Relaxed structures: W3Cd on amorphous Al2O3

The learned potential PET-MAD made the oxide and the electrode by melting and quenching. DFT then relaxed the atoms toward forces of 0.1 eV/Å.

A periodic stack of oxide and electrode (Al58Cd18O87W52), relaxed in r2SCAN:
215
Lattice="10.5 0 0 0 10.5 0 0 0 28.6508" pbc="T T T"
O 8.721 2.289 0.124
O 0.662 6.533 0.254
O 6.249 6.639 0.41
O 8.697 8.191 0.357
Al 1.463 2.915 0.462
O 8.883 5.685 0.511
Al 8.249 10.016 0.455
O 4.153 10.076 0.562
O 3.187 2.401 0.739
Al 4.546 1.208 0.817
O 0.028 3.838 1.107
Al 4.953 5.67 1.093
O 1.581 9.325 1.055
Al 7.346 7.622 1.326
O 0.685 1.357 1.446
O 3.342 6.276 1.398
O 6.833 9.237 1.536
Al 10.319 5.513 1.647
Al 9.12 2.186 1.86
O 8.434 0.508 1.975
O 5.684 1.203 2.171
O 7.715 3.31 2.463
O 5.691 4.978 2.489
Al 1.803 9.376 2.773
Al 6.829 10.426 2.809
O 0.99 6.139 2.86
Al 2.678 6.417 2.989
O 7.35 6.916 2.958
Al 7.561 5.025 3.059
Al 0.796 1.156 3.227
Al 6.387 2.416 3.211
O 9.303 5.357 3.271
O 2.482 0.385 3.42
O 10.036 2.385 3.421
O 0.21 9.905 3.542
O 2.598 8.054 3.689
O 3.233 5.086 3.973
O 5.035 3.038 4.139
Al 5.058 4.833 4.148
O 6.024 9.276 4.124
O 7.142 1.127 4.217
Al 0.013 6.031 4.35
Al 6.562 7.599 4.366
O 6.947 4.666 4.721
O 5.179 6.552 4.768
Al 10.404 2.954 5.041
O 1.255 1.837 5.079
Al 2.465 0.607 5.208
O 0.302 7.579 5.195
Al 10.421 9.354 5.197
O 0.696 4.596 5.263
Al 2.278 8.086 5.514
O 4.159 0.847 5.647
Al 2.485 4.796 5.586
Al 5.222 9.903 5.618
Al 4.785 2.522 5.804
Al 7.725 1.14 5.882
O 8.898 2.629 5.908
O 7.452 7.673 5.902
O 1.589 9.687 5.852
O 4.058 8.632 6.072
O 9.051 10.075 6.059
Al 7.602 3.869 6.165
O 2.716 6.48 6.194
O 3.749 3.839 6.271
Al 4.453 6.925 6.349
O 6.453 2.517 6.444
O 6.62 10.31 6.642
Al 7.857 9.079 6.99
O 8.156 5.13 7.203
Al 7.267 6.6 7.41
O 5.532 6.407 7.552
O 7.834 7.979 8.383
Cd 4.865 2.802 8.807
Cd 1.566 2.897 8.875
Cd 3.034 0.56 9.265
Cd 7.707 2.043 9.322
Cd 9.2 4.758 9.287
Cd 4.941 6.503 9.729
Cd 0.263 10.205 10.473
W 7.662 7.345 10.685
W 0.157 7.151 10.782
Cd 7.712 10.278 10.91
W 6.446 4.025 10.954
W 3.637 3.688 11.143
W 0.995 4.461 11.102
W 9.883 2.478 11.175
W 2.854 9.133 11.298
W 2.678 6.524 11.377
W 5.015 1.324 11.512
W 5.317 8.528 11.935
W 8.673 5.382 12.045
W 1.901 1.779 12.077
W 7.61 2.376 12.42
W 5.139 5.616 12.443
W 9.226 8.374 12.48
W 0.663 6.339 13.121
W 9.757 0.728 13.232
W 1.185 9.42 13.27
W 3.735 10.493 13.348
W 2.652 4.366 13.415
W 6.87 7.291 13.535
W 6.528 10.45 13.499
W 4.962 2.754 13.644
W 10.191 3.567 13.655
W 3.051 7.445 13.861
W 7.167 4.481 14.002
W 1.806 1.877 14.626
W 9.139 6.335 14.811
W 8.295 9.089 14.849
W 7.856 1.8 14.97
W 4.627 5.661 15.089
W 5.144 8.508 15.235
W 1.3 5.068 15.497
W 0.632 7.948 15.482
W 4.79 0.947 15.663
W 2.597 9.745 15.691
W 10.442 0.211 15.903
W 3.455 3.409 16.216
W 6.12 3.598 16.326
W 8.855 4.084 16.273
W 7.13 6.54 16.468
W 2.872 6.944 16.692
W 0.461 2.663 16.764
W 6.786 10.021 16.756
W 9.007 8.499 17.279
W 2.618 1.353 17.497
W 8.058 1.664 17.535
W 10.21 5.924 17.484
W 4.249 9.23 17.566
W 5.348 1.785 18.021
Cd 1.208 8.938 18.195
Cd 4.718 5.172 18.266
Cd 2.002 4.474 18.442
W 7.503 4.895 18.436
Cd 0.048 0.879 18.945
Cd 6.173 7.743 18.945
W 8.864 6.902 19.301
Cd 9.95 3.73 19.547
Cd 3.205 7.401 19.61
Cd 7.973 10.04 19.553
Cd 3.354 0.049 19.926
Cd 7.397 2.473 20.109
Al 6.487 5.425 20.976
O 2.082 5.971 21.166
O 9.562 7.193 21.235
O 4.915 4.592 21.705
O 6.596 7.118 21.765
O 7.75 9.517 21.807
Al 0.589 6.538 21.942
O 6.371 1.854 21.965
O 7.352 4.434 22.212
Al 3.378 5.309 22.162
Al 8.236 7.883 22.252
Al 9.067 3.993 22.4
Al 6.805 0.257 22.611
Al 5.833 3.382 22.748
O 10.451 5.101 22.855
O 3.891 6.917 22.915
Al 5.38 7.929 22.857
O 5.197 9.755 23.023
O 1.134 7.609 23.256
O 2.656 4.325 23.484
O 4.513 2.148 23.759
O 9.106 3.081 23.833
O 8.858 7.54 23.911
O 7.531 0.641 24.08
Al 4.331 0.353 24.166
Al 1.002 4.635 24.243
Al 2.631 7.065 24.261
O 6.248 7.382 24.289
O 5.796 4.122 24.424
O 2.627 0.743 24.603
Al 2.907 2.708 24.613
Al 8.327 1.938 24.826
Al 10.472 7.517 24.795
Al 5.651 5.798 24.929
O 1.231 3.102 25.074
O 1.24 6.165 25.144
O 3.017 8.606 25.141
Al 5.45 2.472 25.435
O 4.022 6.279 25.435
Al 7.78 7.527 25.418
O 0.266 9.254 25.363
O 5.247 0.583 25.645
Al 1.9 9.933 25.573
O 9.633 1.255 25.823
O 7.856 9.236 25.988
O 7.104 2.409 26.061
O 3.874 3.024 26.127
O 6.86 6.121 26.221
Al 9.424 10.053 26.284
Al 0.157 2.615 26.388
O 9.423 7.173 26.36
Al 4.05 7.757 26.371
Al 6.325 10.015 26.589
O 9.885 4.061 26.867
O 5.38 8.622 26.88
O 2.012 10.07 27.321
O 1.038 1.907 27.715
Al 6.465 5.452 27.75
O 3.014 7.524 27.785
O 7.143 0.348 27.928
Al 7.107 2.21 27.882
Al 3.877 3.366 27.91
O 9.778 10.177 28.028
O 7.29 4.029 28.073
Al 9.636 6.997 28.101
O 5.329 2.226 28.214
O 2.29 4.344 28.208
O 4.789 4.911 28.158
Al 9.053 4.013 28.365
Al 2.299 6.065 28.506
Al 2.922 9.157 28.538
Al 0.831 0.295 28.584

A periodic stack of oxide and electrode (Al58Cd18O87W52), relaxed in r2SCAN:
215
Lattice="10.5 0 0 0 10.5 0 0 0 27.8048" pbc="T T T"
O 10.103 1.003 0.018
O 7.331 2.537 0.269
O 2.332 9.914 0.329
O 6.941 7.591 0.416
O 2.56 1.859 0.494
Al 2.279 7.96 0.637
O 4.171 8.046 0.705
Al 8.461 1.264 0.822
Al 0.507 10.043 0.81
O 5.279 3.728 1.065
Al 7.09 4.265 1.139
O 0.38 3.236 1.297
Al 1.544 4.749 1.396
O 2.283 6.462 1.631
O 0.698 8.405 1.589
Al 2.688 0.726 1.867
O 10.491 5.459 2.089
Al 7.318 7.349 2.174
O 6.765 5.694 2.262
Al 4.612 8.501 2.345
O 1.002 0.477 2.403
O 8.781 0.792 2.428
Al 4.263 3.469 2.492
O 8.067 3.713 2.494
Al 9.799 3.89 2.52
O 2.781 4.383 2.74
Al 0.177 7.1 2.679
O 3.743 9.946 2.792
O 3.702 1.858 2.947
O 6.314 8.685 2.867
O 8.888 7.441 3.023
Al 2.854 6.077 3.349
O 4.267 7.108 3.318
Al 10.154 1.084 3.433
O 10.17 2.837 3.909
O 5.271 3.922 3.882
Al 7.082 4.638 3.874
Al 4.211 0.622 4.075
O 1.361 6.753 4.051
O 5.944 0.602 4.534
Al 6.449 9.399 4.544
O 8.995 5.223 4.584
O 6.721 6.281 4.79
Al 8.477 6.937 4.803
Al 5.046 6.84 4.919
O 9.947 0.302 5.035
O 7.52 3.303 5.113
O 3.783 5.65 5.24
O 7.88 8.728 5.208
Al 9.282 3.625 5.262
Al 4.147 3.931 5.345
O 5.017 8.606 5.342
O 3.329 0.353 5.579
O 9.998 7.609 5.606
Al 6.582 1.929 5.701
Al 1.091 6.837 5.829
Al 9.457 9.257 5.772
O 2.634 3.16 5.85
O 4.999 2.58 6.237
O 2.254 8.1 6.381
Al 3.657 9.235 6.408
O 10.167 2.76 6.589
O 0.873 5.277 6.632
O 7.743 1.137 6.668
Al 9.454 1.111 6.677
Al 3.428 1.744 6.831
Al 1.328 3.574 7.087
O 9.785 9.972 7.364
O 2.183 2.233 8.062
Cd 5.177 7.366 8.487
W 2.102 7.934 8.492
Cd 8.013 6.94 8.632
W 0.782 5.756 8.84
Cd 4.013 10.175 8.825
W 10.254 8.737 8.911
Cd 9.513 3.463 9.344
Cd 6.429 4.663 9.402
Cd 5.824 1.554 9.564
W 2.317 3.167 9.932
W 3.143 5.6 9.862
Cd 9.145 0.499 10.407
W 1.489 9.633 10.558
W 3.703 8.12 10.895
W 0.913 7.226 11.131
W 4.592 3.528 11.183
W 8.658 5.788 11.18
W 8.851 8.305 11.197
W 6.379 9.487 11.262
Cd 7.712 2.63 11.417
W 0.688 4.646 11.423
W 6.085 6.873 11.389
W 3.583 0.335 11.577
W 3.05 5.441 12.397
W 2.567 2.52 12.583
Cd 10.233 2.005 12.747
W 6.309 4.624 12.801
W 5.374 1.59 12.983
Cd 0.054 9.589 13.069
W 2.587 8.186 13.257
W 5.131 9.098 13.413
W 9.029 4.591 13.511
W 7.624 7.352 13.495
W 0.009 6.779 13.588
W 7.589 10.083 13.694
W 2.864 0.168 14.142
W 1.122 4.236 14.14
W 5.012 6.53 14.175
W 7.461 2.41 14.387
W 4.296 3.545 14.582
W 2.552 6.182 15.012
Cd 9.975 0.621 15.185
W 5.299 0.613 15.449
W 1.72 2.221 15.431
W 7.267 5.232 15.391
W 8.966 8.231 15.766
W 1.084 8.58 15.828
W 9.516 3.342 15.892
W 3.789 8.503 15.902
W 6.335 8.282 16.013
W 10.329 5.946 16.088
W 7.625 0.117 16.522
W 6.553 2.851 16.695
W 4.918 5.508 16.681
W 2.722 0.371 16.812
W 1.894 4.368 16.916
W 3.984 2.801 17.092
W 2.455 6.906 17.525
W 7.771 6.423 17.675
W 10.155 9.943 17.694
Cd 5.163 10.293 18.192
Cd 0.878 2.033 18.308
W 5.392 7.35 18.27
Cd 8.468 1.835 18.541
W 7.811 8.838 18.536
W 2.007 9.211 18.611
Cd 9.818 4.499 18.747
Cd 10.349 7.301 18.745
Cd 6.548 4.329 19.171
Cd 3.55 5.07 19.3
Al 3.488 0.553 20.45
O 7.784 8.736 20.644
O 2.145 9.848 20.577
O 4.8 1.82 20.703
O 7.67 1.015 20.949
O 4.859 4.383 21.141
O 2.402 1.924 21.256
O 10.179 3.566 21.253
O 10.128 0.837 21.424
Al 9.031 2.236 21.387
O 4.786 10.001 21.434
Al 8.759 10.053 21.379
Al 5.995 0.85 21.546
Al 7.477 7.184 21.505
Al 3.856 2.995 21.656
O 5.659 7.159 21.696
Al 0.88 10.151 21.739
Al 1.205 3.089 21.928
O 10.143 8.897 21.998
O 7.421 5.317 22.133
O 2.473 4.311 22.193
Al 5.642 5.464 22.205
Al 4.585 8.467 22.267
O 2.977 8.087 22.738
O 8.435 2.628 23.063
O 8.258 10.136 23.119
O 6.159 1.36 23.202
O 7.991 7.558 23.213
Al 8.351 4.388 23.355
O 4.088 2.873 23.491
O 1.392 10.373 23.461
Al 9.333 8.704 23.623
O 0.912 2.654 23.683
Al 3.361 4.473 23.7
O 5.451 8.798 23.847
O 4.916 5.371 23.853
Al 1.92 8.691 23.947
Al 7.862 1.136 24.001
O 9.793 4.911 24.236
O 0.325 8.069 24.487
Al 6.956 8.154 24.544
Al 0.747 1.125 24.569
Al 5.194 1.954 24.596
Al 0.668 4.005 24.786
O 7.454 4.497 24.923
O 9.54 0.806 25.027
O 2.232 4.89 24.987
Al 4.374 9.481 25.066
O 4.089 0.699 25.314
O 2.843 8.853 25.392
O 8.347 8.891 25.384
O 6.76 1.137 25.484
Al 5.788 5.088 25.452
O 6.598 6.835 25.749
O 5.245 3.356 25.925
Al 8.952 4.684 26.001
O 1.613 1.487 26.067
Al 0.262 7.655 26.21
O 10.335 3.563 26.312
O 9.489 6.448 26.443
O 5.514 9.085 26.387
Al 9.164 10.231 26.415
Al 2.731 5.572 26.6
O 4.481 5.987 26.601
Al 6.28 0.111 26.84
Al 3.075 0.803 26.924
O 1.759 7.043 26.94
Al 7.883 6.773 27.011
O 10.385 9.137 27.075
Al 5.308 7.505 27.244
O 7.743 5.038 27.448
Al 0.937 2.551 27.536
Al 5.617 2.634 27.524
O 2.09 4.317 27.589
O 7.82 10.409 27.622
O 4.966 0.997 27.657

A periodic stack of oxide and electrode (Al58Cd18O87W52), relaxed in r2SCAN:
215
Lattice="10.5 0 0 0 10.5 0 0 0 28.5281" pbc="T T T"
O 3.284 1.833 0.026
O 8.474 8.706 0.11
O 0.232 0.162 0.407
O 6.123 0.364 0.458
O 8.335 2.071 0.489
O 5.871 7.749 0.479
Al 6.771 9.21 0.715
Al 6.595 6.2 0.778
Al 9.538 7.487 0.865
Al 9.827 1.409 1.129
Al 3.498 6.381 1.266
O 5.083 5.399 1.461
Al 1.988 9.098 1.502
Al 2.445 1.843 1.586
O 8.148 6.681 1.706
Al 7.184 1.223 1.819
O 0.529 7.947 1.81
O 0.709 2.22 2.089
O 3.37 3.21 2.151
O 3.279 7.974 2.237
O 2.447 0.19 2.317
O 6.147 2.537 2.278
O 2.249 5.577 2.352
O 7.054 9.882 2.397
Al 5.088 3.862 2.512
O 8.933 1.117 2.663
Al 1.074 6.713 3.073
Al 8.305 6.279 3.397
Al 2.624 4.118 3.506
O 10.062 5.875 3.51
Al 10.266 1.699 3.612
O 7.264 4.956 3.831
O 4.299 4.582 3.987
Al 6.921 9.243 4.003
Al 2.402 0.553 4.083
Al 3.637 8.096 4.096
O 8.142 7.889 4.215
O 5.504 8.22 4.304
O 2.723 2.272 4.432
O 1.741 7.706 4.376
O 0.666 0.422 4.527
O 9.856 3.026 4.625
O 3.413 9.797 4.734
O 1.537 4.801 4.772
Al 10.247 4.754 4.953
O 6.917 0.032 5.31
O 3.876 6.903 5.537
O 5.455 2.733 5.64
Al 7.326 4.673 5.565
Al 4.412 5.205 5.609
O 8.848 5.748 5.771
Al 3.762 2.482 5.912
Al 8.652 7.544 5.894
Al 5.536 7.526 6.025
Al 1.296 7.784 6.117
O 10.096 8.511 6.103
Al 6.734 1.726 6.208
O 6.003 5.707 6.188
Al 0.26 10.208 6.178
O 7.903 3.109 6.319
Al 9.629 2.641 6.434
O 3.353 4.128 6.573
Al 1.714 4.79 6.643
Al 3.458 9.963 6.559
O 7.196 8.135 6.696
O 1.788 9.386 6.748
O 0.183 3.975 6.767
O 9.868 0.999 6.865
O 3.404 1.125 6.865
O 4.904 9.025 6.947
Al 6.533 9.78 6.981
O 1.431 6.41 7.089
O 6.704 0.823 7.72
Cd 4.327 2.938 9.677
Cd 1.802 1.355 9.832
Cd 9.491 1.238 9.88
Cd 1.941 6.027 9.957
Cd 4.685 5.817 10.123
Cd 9.624 6.766 10.092
Cd 7.556 4.854 10.196
Cd 6.986 8.246 10.174
Cd 6.658 1.124 10.256
Cd 4.16 10.495 10.527
Cd 0.122 3.961 10.711
Cd 0.466 9.234 11.144
Cd 3.363 8.009 11.682
W 8.294 2.656 12.148
W 2.882 2.803 12.145
W 5.71 4.01 12.179
W 0.432 1.428 12.409
W 8.383 10.46 12.356
W 0.73 6.644 12.641
W 6.031 6.636 12.588
W 8.547 7.852 12.589
W 5.865 9.36 12.617
W 3.191 5.36 12.927
W 2.571 0.154 12.961
W 5.178 1.639 12.972
W 8.845 5.123 12.954
W 0.563 3.916 13.626
W 10.301 9.448 14.008
W 7.11 3.492 14.326
W 2.077 8.293 14.285
W 7.132 0.717 14.533
W 4.538 7.483 14.576
W 2.848 2.679 14.663
W 7.242 8.711 14.725
Cd 9.668 1.733 14.797
W 4.394 10.402 14.79
W 7.347 6.212 14.896
W 4.829 4.947 15.008
W 10.012 6.89 14.953
W 1.919 5.535 15.218
W 1.571 0.258 15.615
W 5.246 2.35 15.837
W 9.308 4.465 15.835
W 0.972 2.999 16.54
Cd 9.033 9.944 16.71
W 7.77 2.268 16.785
W 3.576 9.118 16.778
W 5.916 7.248 16.937
W 0.852 8.196 16.965
W 6.58 4.659 17.088
W 6.058 10.326 17.101
W 3.455 3.971 17.245
W 3.279 6.611 17.26
W 3.413 1.284 17.439
W 8.693 6.776 17.446
W 0.724 5.546 17.517
Cd 0.519 0.839 18.371
W 5.564 2.743 18.6
Cd 8.903 3.93 18.793
W 7.648 0.902 18.989
W 7.458 8.674 19.031
W 2.391 9.233 19.08
W 4.891 8.176 19.198
W 4.975 0.231 19.331
W 10.121 8.736 19.331
Cd 1.545 3.437 19.366
W 4.608 5.377 19.353
W 6.909 6.158 19.599
W 2.065 6.762 19.719
W 10.053 6.347 19.834
O 8.762 1.297 20.606
O 3.22 5.643 21.011
Al 8.329 10.03 21.302
O 10.126 9.617 21.544
O 6.915 6.05 21.652
Al 3.482 8.709 21.705
Al 8.052 2.197 21.922
O 4.804 1.327 22.034
O 9.603 6.042 21.955
O 2.598 10.268 21.99
O 1.202 1.837 22.146
O 6.859 3.486 22.075
Al 9.695 7.873 22.123
O 5.293 9.034 22.087
Al 6.522 7.695 22.197
Al 0.883 0.054 22.28
Al 8.142 4.897 22.28
Al 3.023 1.565 22.412
O 3.475 3.401 22.366
O 8.054 8.538 22.415
Al 5.225 3.017 22.48
O 9.271 3.361 22.474
O 7.459 0.632 22.556
Al 2.86 5.093 22.685
Al 5.808 0.074 22.774
Al 0.42 3.159 23.018
O 3.209 7.604 23.06
O 1.12 4.805 23.2
O 10.463 7.63 23.785
Al 10.212 5.86 23.922
O 6.047 7.268 23.933
O 8.368 5.475 23.992
O 0.52 10.287 23.981
O 2.932 1.346 24.21
O 3.836 5.379 24.223
O 5.365 2.853 24.254
Al 4.287 7.137 24.345
O 5.347 0.06 24.422
O 0.422 2.564 24.688
Al 1.424 0.927 25.023
Al 7.12 6.279 24.978
Al 4.452 1.537 25.129
Al 0.664 8.715 25.067
Al 4.791 4.218 25.262
O 10.408 5.327 25.693
O 6.02 5.262 25.796
O 4.271 8.166 25.876
Al 5.393 9.608 25.902
O 1.944 9.766 25.902
O 1.548 7.309 26.034
O 3.731 3.052 26.095
Al 0.071 3.552 26.107
O 8.213 6.956 26.245
O 10.064 9.264 26.449
O 6.945 9.387 26.532
O 4.566 0.515 26.643
O 1.226 1.498 26.764
Al 8.444 8.657 26.84
O 9.001 3.675 26.896
Al 2.805 8.18 26.939
Al 8.917 5.526 27.096
Al 2.49 2.699 27.235
Al 1.231 5.96 27.182
O 1.408 4.103 27.262
Al 0.936 10.221 27.408
O 6.02 2.764 27.585
Al 7.59 3.299 27.959
Al 5.073 1.421 28.064
O 10.179 6.339 28.141
O 2.763 6.583 28.14
O 7.543 5.09 28.283
O 2.237 9.211 28.296

A periodic stack of oxide and electrode (Al58Cd18O87W52), relaxed in r2SCAN:
215
Lattice="10.5 0 0 0 10.5 0 0 0 28.0292" pbc="T T T"
O 10.21 1.267 0.035
Al 3.929 1.826 0.116
Al 1.715 3.861 0.147
O 8.466 5.406 0.262
O 7.488 2.718 0.409
O 7.858 0.032 0.527
Al 4.326 4.909 0.538
Al 7.169 6.671 0.823
O 4.832 3.156 0.873
O 5.42 6.191 0.966
O 2.65 5.001 1.11
O 3.278 8.246 1.321
O 4.026 0.521 1.356
O 0.13 6.185 1.443
Al 1.623 7.328 1.419
Al 2.427 9.928 1.514
Al 0.216 1.814 1.632
O 0.794 3.45 1.649
Al 6.372 2.882 1.82
O 6.606 8.216 1.756
Al 4.874 7.718 2.095
Al 8.028 0.327 2.225
O 1.664 0.963 2.233
O 1.022 8.892 2.205
O 7.899 6.324 2.502
O 6.482 1.211 2.558
O 9.338 1.49 2.667
Al 1.619 4.784 2.679
Al 4.928 0.429 2.876
Al 9.582 5.936 2.871
O 8.782 9.41 2.879
O 6.357 4.101 2.984
O 2.086 6.509 3.013
Al 7.751 8.024 3.151
O 4.894 9.246 3.306
Al 2.337 1.973 3.554
O 2.747 3.704 3.599
O 4.72 6.617 3.61
Al 0.029 8.809 3.72
O 0.102 4.827 3.81
O 3.894 1.289 4.019
O 9.451 7.344 4.018
Al 5.995 5.367 4.111
Al 9.784 1.148 4.364
O 0.884 1.906 4.545
Al 2.921 6.953 4.519
O 6.998 8.053 4.793
O 10.332 10.073 4.903
O 1.385 8.109 5.034
Al 5.394 8.866 4.994
O 8.239 0.88 5.139
Al 3.393 4.119 5.264
O 5.044 4.609 5.44
O 7.354 5.496 5.383
Al 0.544 4.901 5.549
O 2.297 5.5 5.506
Al 8.402 6.967 5.627
O 3.854 8.156 5.597
O 5.515 10.471 5.729
Al 4.201 1.276 5.87
O 2.979 2.67 6.13
O 2.632 0.305 6.309
Al 1.379 1.801 6.299
O 10.024 6.124 6.261
Al 2.479 9.063 6.293
Al 6.95 1.177 6.354
O 5.603 2.327 6.425
Al 9.132 10.229 6.441
O 0.441 3.471 6.544
Al 6.497 4.026 6.503
O 9.178 8.412 6.545
Al 0.301 7.674 6.556
O 7.957 2.949 6.806
O 10.296 1.109 6.984
O 7.715 0.057 7.492
Al 9.577 2.759 7.511
O 1.559 8.291 7.561
Cd 5.535 6.312 8.957
Cd 6.7 9.267 9.118
Cd 7.67 4.575 9.345
Cd 2.044 7.046 9.549
Cd 0.311 4.075 9.71
Cd 9.477 7.32 9.713
Cd 3.96 0.072 9.835
Cd 10.357 1.231 9.953
Cd 7.132 1.662 10.196
Cd 4.943 3.582 10.676
W 4.464 8.003 10.993
W 1.359 9.472 11.131
W 8.781 9.713 11.252
Cd 2.403 1.925 11.402
W 7.239 7.666 11.652
Cd 9.253 5.136 11.83
W 1.858 5.189 11.968
W 6.236 10.07 11.973
Cd 8.668 1.838 12.501
W 4.977 5.993 12.469
W 2.555 7.677 12.636
W 10.1 7.952 12.569
W 3.601 10.069 12.757
W 5.12 1.741 13.043
Cd 6.816 4.018 12.965
W 0.716 3.277 13.277
W 3.586 3.842 13.351
W 0.844 10.344 13.395
W 5.431 8.038 13.86
W 8.121 9.681 13.899
W 8.079 6.708 13.979
W 0.452 6.024 14.052
W 2.51 1.558 14.571
W 8.969 4.088 14.743
W 3.434 6.089 14.766
W 10.017 1.565 14.942
W 5.541 10.415 14.95
W 7.17 1.987 15.072
W 2.729 8.995 15.068
W 10.137 8.52 15.208
W 6.142 5.61 15.455
W 1.24 4.176 15.724
W 4.507 2.718 15.88
W 7.418 8.179 16.176
W 1.543 6.984 16.49
W 4.573 7.793 16.525
W 0.9 0.13 16.612
W 9.204 5.867 16.62
W 8.691 0.076 16.771
W 3.604 0.249 16.885
W 6.717 3.593 17.132
W 9.571 2.878 17.152
W 3.962 4.888 17.214
W 6.322 0.718 17.435
W 1.805 2.516 17.569
W 6.491 6.507 17.874
W 9.981 8.172 18.073
W 0.861 5.174 18.202
W 2.061 8.908 18.214
W 4.533 2.208 18.495
W 10.188 0.3 18.968
W 8.587 4.494 19
Cd 4.828 9.336 19.122
W 7.827 1.918 19.185
Cd 7.577 9.25 19.18
W 2.312 0.735 19.309
W 5.565 4.481 19.275
Cd 3.617 6.781 19.269
W 0.095 3.159 19.718
Cd 2.838 4.04 19.923
O 10.039 7.022 19.924
O 7.227 5.5 20.158
Al 9.94 8.582 20.83
Al 10.235 5.616 21.002
O 10.32 10.402 21.314
O 2.673 0.544 21.359
O 7.681 1.817 21.509
O 8.486 8.543 21.722
Al 9.344 1.312 21.83
O 1.076 8.184 21.812
Al 1.432 9.887 21.783
Al 7.267 5.682 21.931
O 0.006 2.637 21.95
O 4.798 2.482 22.171
O 1.08 5.56 22.228
O 9.009 5.722 22.415
O 6.265 7.093 22.423
Al 3.317 1.665 22.493
Al 6.505 2.587 22.53
O 6.303 4.36 22.607
Al 0.941 3.859 22.806
Al 4.251 4.101 22.93
Al 1.977 6.982 22.897
O 2.56 3.189 22.979
O 3.634 5.773 23.092
Al 7.489 8.261 23.051
O 3.467 8.226 23.178
Al 4.825 7.043 23.442
O 1.496 10.262 23.544
O 9.185 0.716 23.668
O 6.699 9.543 23.861
O 3.871 0.755 23.968
Al 3.102 9.672 24.087
O 6.53 1.799 24.189
Al 9.778 6.134 24.207
O 0.024 4.348 24.264
O 8.267 7.274 24.318
Al 7.573 0.384 24.448
Al 0.183 0.398 24.545
O 0.898 7.2 24.46
O 4.659 3.602 24.669
Al 4.898 1.853 24.961
O 5.561 6.593 24.998
O 0.696 1.832 25.506
Al 10.384 3.439 25.741
Al 5.086 5.011 25.697
O 2.936 8.976 25.683
Al 7.476 6.601 25.786
O 9.267 5.916 25.976
Al 1.226 8.24 25.962
O 0.391 9.86 25.965
O 7.805 0.209 26.193
O 6.751 4.927 26.332
O 8.826 2.881 26.371
O 4.437 1.152 26.56
O 3.907 4.847 26.912
Al 1.098 0.847 27.014
Al 3.862 9.834 26.953
O 0.522 4.438 27.086
Al 7.901 4.065 27.316
O 7.518 7.664 27.272
O 5.381 9.259 27.324
Al 7.072 9.421 27.383
Al 8.445 1.379 27.461
O 0.951 7.337 27.476
Al 10.136 5.987 27.604
O 2.273 2.278 27.707
O 2.279 10.221 27.775
